Relaxed structures from a DFT study of Ag substituting for Ni at the Σ5 (310)[001] symmetric tilt grain boundary in CsCl-type NiAl

They can include metastable forms and reference structures, such as a clean host or a free molecule. Learned potentials proposed many of the starting structures, and made any amorphous part.

A slab (AgAl84Ni83, net moment 1.6 μB), relaxed in r2SCAN with the first 24 atoms held:
168
Lattice="8.5913 0 0 0 9.056 0 0 0 38.56" pbc="T T F"
Al 1.433 8.987 15.665
Al 4.297 8.987 15.665
Al 7.16 8.987 15.665
Al 1.433 2.622 16.239
Al 4.297 2.622 16.239
Al 7.16 2.622 16.239
Ni 0.001 7.125 16.329
Ni 2.865 7.125 16.329
Ni 5.728 7.125 16.329
Ni 0.001 0.925 17.533
Ni 2.865 0.925 17.533
Ni 5.728 0.925 17.533
Al 1.433 5.325 17.505
Al 4.297 5.325 17.505
Al 7.16 5.325 17.505
Ni 0.001 7.131 18.692
Ni 2.865 7.131 18.692
Ni 5.728 7.131 18.692
Al 1.433 2.632 18.786
Al 4.297 2.632 18.786
Al 7.16 2.632 18.786
Al 1.433 8.985 19.389
Al 4.297 8.985 19.389
Al 7.16 8.985 19.389
Ag 0.001 4.707 6.174
Al 1.451 8.842 6.505
Al 4.298 8.819 6.498
Al 7.145 8.842 6.505
Ni 2.89 4.569 6.633
Ni 5.704 4.568 6.633
Al 1.466 2.712 7.263
Al 4.297 2.715 7.259
Al 7.129 2.711 7.262
Ni 2.864 7.13 7.396
Ni 5.732 7.13 7.396
Ni 0.002 7.185 7.417
Ni 0.002 0.907 8.104
Ni 2.884 0.864 8.145
Ni 5.711 0.864 8.146
Al 1.433 5.37 8.322
Al 4.298 5.374 8.345
Al 7.162 5.37 8.322
Ni 0.002 3.502 9.235
Ni 2.849 3.512 9.209
Ni 5.747 3.512 9.209
Al 1.438 8.083 9.171
Al 4.298 8.072 9.17
Al 7.158 8.083 9.171
Al 1.434 1.689 10.024
Al 4.298 1.701 10.026
Al 7.162 1.689 10.024
Ni 0.002 6.27 10.117
Ni 2.867 6.282 10.152
Ni 5.728 6.282 10.152
Al 1.434 4.441 10.991
Al 4.298 4.436 10.986
Al 7.161 4.441 10.991
Ni 0.002 8.959 10.996
Ni 2.866 8.957 10.997
Ni 5.729 8.957 10.997
Ni 0.002 2.601 11.849
Ni 2.863 2.601 11.845
Ni 5.732 2.601 11.844
Al 1.429 7.177 11.93
Al 4.297 7.179 11.937
Al 7.166 7.177 11.93
Al 1.434 0.803 12.779
Al 4.297 0.806 12.778
Al 7.161 0.803 12.779
Ni 0.002 5.356 12.794
Ni 2.866 5.355 12.797
Ni 5.729 5.356 12.797
Al 1.434 3.541 13.666
Al 4.298 3.54 13.664
Al 7.16 3.541 13.666
Ni 0.002 8.094 13.777
Ni 2.865 8.095 13.775
Ni 5.73 8.095 13.775
Ni 0.001 1.696 14.527
Ni 2.866 1.692 14.533
Ni 5.728 1.692 14.533
Al 1.433 6.258 14.604
Al 4.297 6.259 14.605
Al 7.161 6.258 14.604
Ni 0.001 4.487 15.508
Ni 2.865 4.487 15.505
Ni 5.729 4.487 15.505
Ni 0.002 4.506 19.499
Ni 2.866 4.506 19.499
Ni 5.729 4.506 19.499
Al 1.433 6.27 20.427
Al 4.297 6.27 20.427
Al 7.161 6.27 20.427
Ni 0.001 1.698 20.488
Ni 2.865 1.698 20.487
Ni 5.729 1.698 20.487
Al 1.434 3.563 21.345
Al 4.297 3.562 21.346
Al 7.161 3.563 21.346
Ni 0.002 8.091 21.274
Ni 2.865 8.091 21.275
Ni 5.729 8.09 21.275
Ni 0.002 5.371 22.235
Ni 2.866 5.371 22.235
Ni 5.73 5.371 22.235
Al 1.434 0.814 22.254
Al 4.297 0.814 22.254
Al 7.161 0.814 22.254
Ni 0.003 2.644 23.148
Ni 2.866 2.644 23.149
Ni 5.73 2.644 23.149
Al 1.434 7.18 23.13
Al 4.298 7.18 23.131
Al 7.162 7.18 23.13
Al 1.434 4.463 24.048
Al 4.298 4.463 24.048
Al 7.162 4.463 24.048
Ni 0.003 8.974 24.059
Ni 2.867 8.975 24.059
Ni 5.73 8.975 24.059
Al 1.435 1.743 24.945
Al 4.299 1.743 24.945
Al 7.162 1.743 24.945
Ni 0.003 6.265 24.961
Ni 2.867 6.265 24.961
Ni 5.731 6.265 24.961
Ni 0.003 3.556 25.85
Ni 2.867 3.556 25.851
Ni 5.731 3.556 25.851
Al 1.435 8.072 25.861
Al 4.299 8.072 25.861
Al 7.163 8.072 25.861
Ni 0.003 0.859 26.746
Ni 2.867 0.859 26.746
Ni 5.731 0.859 26.746
Al 1.435 5.347 26.796
Al 4.299 5.347 26.796
Al 7.163 5.347 26.796
Al 1.436 2.677 27.666
Al 4.3 2.677 27.666
Al 7.163 2.677 27.666
Ni 0.004 7.143 27.661
Ni 2.868 7.143 27.661
Ni 5.731 7.142 27.661
Al 1.436 8.982 28.52
Al 4.3 8.982 28.519
Al 7.163 8.982 28.519
Ni 0.004 4.466 28.676
Ni 2.868 4.466 28.675
Ni 5.732 4.466 28.675
Ni 0.004 1.723 29.397
Ni 2.867 1.723 29.397
Ni 5.731 1.724 29.397
Al 1.436 6.288 29.569
Al 4.3 6.288 29.569
Al 7.163 6.288 29.569
Ni 0.004 8.128 30.229
Ni 2.868 8.128 30.229
Ni 5.731 8.128 30.229
Al 1.436 3.506 30.442
Al 4.3 3.506 30.442
Al 7.163 3.506 30.442
Al 1.436 0.707 31.291
Al 4.3 0.707 31.291
Al 7.164 0.707 31.291
Ni 0.004 2.457 32.029
Ni 2.868 2.457 32.029
Ni 5.732 2.457 32.029

A slab (AgAl84Ni83, net moment 1.6 μB), relaxed in r2SCAN with the first 24 atoms held:
168
Lattice="8.5913 0 0 0 9.056 0 0 0 38.56" pbc="T T F"
Al 1.433 8.987 15.665
Al 4.297 8.987 15.665
Al 7.16 8.987 15.665
Al 1.433 2.622 16.239
Al 4.297 2.622 16.239
Al 7.16 2.622 16.239
Ni 0.001 7.125 16.329
Ni 2.865 7.125 16.329
Ni 5.728 7.125 16.329
Ni 0.001 0.925 17.533
Ni 2.865 0.925 17.533
Ni 5.728 0.925 17.533
Al 1.433 5.325 17.505
Al 4.297 5.325 17.505
Al 7.16 5.325 17.505
Ni 0.001 7.131 18.692
Ni 2.865 7.131 18.692
Ni 5.728 7.131 18.692
Al 1.433 2.632 18.786
Al 4.297 2.632 18.786
Al 7.16 2.632 18.786
Al 1.433 8.985 19.389
Al 4.297 8.985 19.389
Al 7.16 8.985 19.389
Ag 8.588 6.787 6.226
Al 4.298 8.822 6.504
Al 1.399 8.891 6.53
Al 7.195 8.895 6.53
Ni 0.003 4.326 6.638
Ni 2.819 4.556 6.64
Ni 5.776 4.556 6.64
Al 1.488 2.662 7.311
Al 4.298 2.717 7.265
Al 7.108 2.662 7.31
Ni 2.849 7.141 7.372
Ni 5.748 7.141 7.372
Ni 2.873 0.829 8.153
Ni 5.721 0.83 8.153
Ni 0.004 0.915 8.233
Al 1.389 5.386 8.3
Al 4.298 5.376 8.297
Al 7.206 5.385 8.301
Ni 0.002 3.515 9.227
Ni 2.877 3.523 9.218
Ni 5.718 3.522 9.217
Al 1.416 8.063 9.162
Al 4.298 8.054 9.164
Al 7.181 8.063 9.161
Al 4.298 1.694 10.025
Al 1.452 1.705 10.052
Al 7.144 1.704 10.052
Ni 2.847 6.278 10.116
Ni 5.748 6.278 10.116
Ni 0.002 6.244 10.172
Al 1.442 4.434 10.994
Al 7.153 4.434 10.994
Al 4.298 4.454 10.983
Ni 0.002 8.952 10.977
Ni 2.869 8.952 10.992
Ni 5.727 8.952 10.992
Ni 0.002 2.609 11.853
Ni 2.878 2.608 11.857
Ni 5.718 2.607 11.857
Al 1.438 7.179 11.934
Al 4.297 7.17 11.918
Al 7.157 7.179 11.934
Al 1.433 0.804 12.773
Al 4.297 0.8 12.777
Al 7.161 0.804 12.774
Ni 0.002 5.359 12.795
Ni 2.867 5.358 12.797
Ni 5.728 5.358 12.797
Al 1.436 3.541 13.668
Al 4.297 3.545 13.672
Al 7.159 3.541 13.668
Ni 0.002 8.098 13.774
Ni 2.866 8.093 13.773
Ni 5.729 8.093 13.773
Ni 0.002 1.694 14.53
Ni 2.866 1.69 14.533
Ni 5.728 1.69 14.533
Al 1.434 6.26 14.605
Al 4.297 6.26 14.604
Al 7.16 6.261 14.605
Ni 0.001 4.487 15.496
Ni 2.866 4.489 15.511
Ni 5.728 4.489 15.51
Ni 0.002 4.507 19.498
Ni 2.866 4.506 19.499
Ni 5.729 4.507 19.499
Al 1.433 6.271 20.427
Al 4.297 6.27 20.428
Al 7.161 6.271 20.427
Ni 0.001 1.698 20.487
Ni 2.865 1.699 20.488
Ni 5.729 1.699 20.488
Al 1.433 3.563 21.346
Al 4.297 3.563 21.346
Al 7.161 3.563 21.346
Ni 0.002 8.091 21.275
Ni 2.865 8.091 21.275
Ni 5.729 8.091 21.275
Ni 0.002 5.371 22.234
Ni 2.866 5.371 22.235
Ni 5.73 5.371 22.235
Al 1.433 0.814 22.254
Al 4.297 0.814 22.254
Al 7.161 0.814 22.254
Ni 0.003 2.644 23.149
Ni 2.866 2.644 23.149
Ni 5.73 2.644 23.149
Al 1.434 7.18 23.131
Al 4.298 7.18 23.13
Al 7.162 7.18 23.131
Al 1.434 4.463 24.048
Al 4.298 4.463 24.048
Al 7.162 4.463 24.048
Ni 0.003 8.975 24.059
Ni 2.867 8.975 24.059
Ni 5.73 8.975 24.059
Al 1.435 1.743 24.945
Al 4.299 1.743 24.945
Al 7.162 1.743 24.945
Ni 0.003 6.265 24.961
Ni 2.867 6.265 24.961
Ni 5.73 6.265 24.961
Ni 0.003 3.556 25.851
Ni 2.867 3.556 25.851
Ni 5.731 3.556 25.851
Al 1.435 8.072 25.861
Al 4.299 8.072 25.861
Al 7.163 8.072 25.861
Ni 0.003 0.859 26.746
Ni 2.867 0.859 26.746
Ni 5.731 0.859 26.746
Al 1.435 5.347 26.796
Al 4.299 5.347 26.796
Al 7.163 5.347 26.796
Al 1.436 2.677 27.666
Al 4.3 2.677 27.666
Al 7.163 2.677 27.666
Ni 0.004 7.143 27.661
Ni 2.868 7.143 27.661
Ni 5.731 7.143 27.661
Al 1.436 8.982 28.52
Al 4.3 8.982 28.52
Al 7.163 8.982 28.52
Ni 0.004 4.466 28.675
Ni 2.868 4.466 28.675
Ni 5.732 4.466 28.675
Ni 0.004 1.724 29.398
Ni 2.868 1.724 29.398
Ni 5.731 1.724 29.398
Al 1.436 6.288 29.569
Al 4.3 6.288 29.569
Al 7.163 6.288 29.569
Ni 0.004 8.128 30.229
Ni 2.868 8.128 30.229
Ni 5.731 8.128 30.229
Al 1.436 3.506 30.442
Al 4.3 3.506 30.442
Al 7.163 3.506 30.442
Al 1.436 0.706 31.291
Al 4.3 0.706 31.291
Al 7.164 0.706 31.291
Ni 0.004 2.457 32.028
Ni 2.868 2.457 32.028
Ni 5.732 2.457 32.028

A slab (AgAl84Ni83, net moment 1.4 μB), relaxed in r2SCAN with the first 24 atoms held:
168
Lattice="8.5913 0 0 0 9.056 0 0 0 38.56" pbc="T T F"
Al 1.433 8.987 15.665
Al 4.297 8.987 15.665
Al 7.16 8.987 15.665
Al 1.433 2.622 16.239
Al 4.297 2.622 16.239
Al 7.16 2.622 16.239
Ni 0.001 7.125 16.329
Ni 2.865 7.125 16.329
Ni 5.728 7.125 16.329
Ni 0.001 0.925 17.533
Ni 2.865 0.925 17.533
Ni 5.728 0.925 17.533
Al 1.433 5.325 17.505
Al 4.297 5.325 17.505
Al 7.16 5.325 17.505
Ni 0.001 7.131 18.692
Ni 2.865 7.131 18.692
Ni 5.728 7.131 18.692
Al 1.433 2.632 18.786
Al 4.297 2.632 18.786
Al 7.16 2.632 18.786
Al 1.433 8.985 19.389
Al 4.297 8.985 19.389
Al 7.16 8.985 19.389
Al 1.434 8.825 6.5
Al 4.298 8.825 6.5
Al 7.162 8.825 6.5
Ni 0.001 4.575 6.643
Ni 2.865 4.575 6.643
Ni 5.729 4.575 6.643
Al 1.434 2.725 7.248
Al 4.298 2.725 7.248
Al 7.161 2.725 7.248
Ni 0.002 7.136 7.399
Ni 2.866 7.136 7.399
Ni 5.73 7.136 7.399
Ni 0.002 0.877 8.125
Ni 2.866 0.877 8.125
Ni 5.73 0.877 8.125
Al 1.434 5.374 8.338
Al 4.298 5.374 8.339
Al 7.161 5.374 8.339
Ni 0.002 3.506 9.208
Ni 2.866 3.506 9.208
Ni 5.729 3.506 9.209
Al 1.434 8.079 9.167
Al 4.298 8.079 9.167
Al 7.162 8.079 9.167
Al 1.434 1.692 10.019
Al 4.298 1.692 10.019
Al 7.162 1.692 10.019
Ni 0.002 6.284 10.15
Ni 2.865 6.284 10.15
Ni 5.729 6.284 10.15
Al 1.434 4.437 10.986
Al 4.298 4.437 10.986
Al 7.161 4.437 10.986
Ni 0.002 8.957 10.995
Ni 2.866 8.958 10.995
Ni 5.729 8.957 10.995
Ni 0.002 2.599 11.845
Ni 2.866 2.599 11.844
Ni 5.73 2.599 11.844
Al 1.433 7.18 11.937
Al 4.297 7.18 11.937
Al 7.161 7.18 11.937
Al 1.433 0.805 12.777
Al 4.297 0.805 12.777
Al 7.161 0.805 12.777
Ni 0.002 5.354 12.795
Ni 2.865 5.354 12.795
Ni 5.729 5.354 12.795
Al 1.434 3.539 13.664
Al 4.297 3.539 13.663
Al 7.161 3.539 13.664
Ni 0.002 8.096 13.777
Ni 2.866 8.096 13.777
Ni 5.729 8.096 13.777
Ni 0.001 1.693 14.533
Ni 2.865 1.693 14.533
Ni 5.729 1.693 14.532
Al 1.433 6.258 14.605
Al 4.297 6.258 14.604
Al 7.161 6.258 14.605
Ni 0.001 4.486 15.506
Ni 2.865 4.486 15.504
Ni 5.729 4.486 15.504
Ni 0.002 4.505 19.503
Ni 2.865 4.505 19.501
Ni 5.729 4.505 19.502
Al 1.433 6.269 20.427
Al 4.297 6.269 20.425
Al 7.161 6.269 20.427
Ni 0.001 1.698 20.488
Ni 2.865 1.698 20.488
Ni 5.729 1.698 20.489
Ni 0.002 8.093 21.27
Ni 2.866 8.092 21.27
Ni 5.729 8.092 21.27
Al 1.433 3.56 21.35
Al 4.297 3.558 21.35
Al 7.162 3.56 21.35
Ni 0.002 5.373 22.242
Ni 2.868 5.37 22.232
Ni 5.727 5.37 22.232
Al 1.433 0.815 22.256
Al 4.297 0.814 22.255
Al 7.162 0.815 22.256
Al 1.438 7.185 23.121
Al 4.298 7.183 23.124
Al 7.159 7.185 23.121
Ni 0.003 2.638 23.162
Ni 2.866 2.637 23.16
Ni 5.73 2.637 23.16
Al 1.438 4.459 24.045
Al 4.298 4.463 24.047
Al 7.159 4.46 24.045
Ni 0.003 8.974 24.059
Ni 2.868 8.976 24.06
Ni 5.729 8.976 24.06
Ni 0.003 6.268 24.933
Ni 2.868 6.272 24.948
Ni 5.73 6.272 24.947
Al 1.43 1.732 24.962
Al 4.299 1.735 24.958
Al 7.168 1.732 24.961
Ni 0.003 3.556 25.845
Ni 2.869 3.555 25.849
Ni 5.73 3.554 25.849
Al 1.437 8.073 25.858
Al 4.299 8.072 25.865
Al 7.162 8.073 25.858
Ni 0.004 0.826 26.794
Ni 2.859 0.839 26.762
Ni 5.739 0.839 26.762
Al 1.44 5.353 26.771
Al 4.3 5.364 26.783
Al 7.159 5.353 26.771
Ni 0.004 7.138 27.624
Al 1.434 2.677 27.658
Al 4.3 2.659 27.654
Al 7.166 2.677 27.658
Ni 2.857 7.167 27.668
Ni 5.743 7.167 27.669
Ni 0.004 4.5 28.641
Ni 2.88 4.456 28.632
Ni 5.721 4.456 28.633
Al 1.404 8.962 28.591
Al 4.3 8.975 28.551
Al 7.195 8.962 28.591
Ni 2.854 1.714 29.384
Ni 5.746 1.714 29.384
Ni 0.004 1.782 29.395
Al 1.481 6.265 29.515
Al 7.119 6.266 29.515
Al 4.3 6.295 29.566
Ni 2.868 8.135 30.278
Ni 5.732 8.135 30.278
Al 1.449 3.542 30.435
Al 4.3 3.518 30.388
Al 7.152 3.542 30.435
Ag 0.005 7.784 31.029
Al 1.507 0.831 31.308
Al 4.3 0.756 31.299
Al 7.094 0.832 31.307
Ni 0.005 2.506 32.016
Ni 2.934 2.563 32.051
Ni 5.666 2.563 32.05
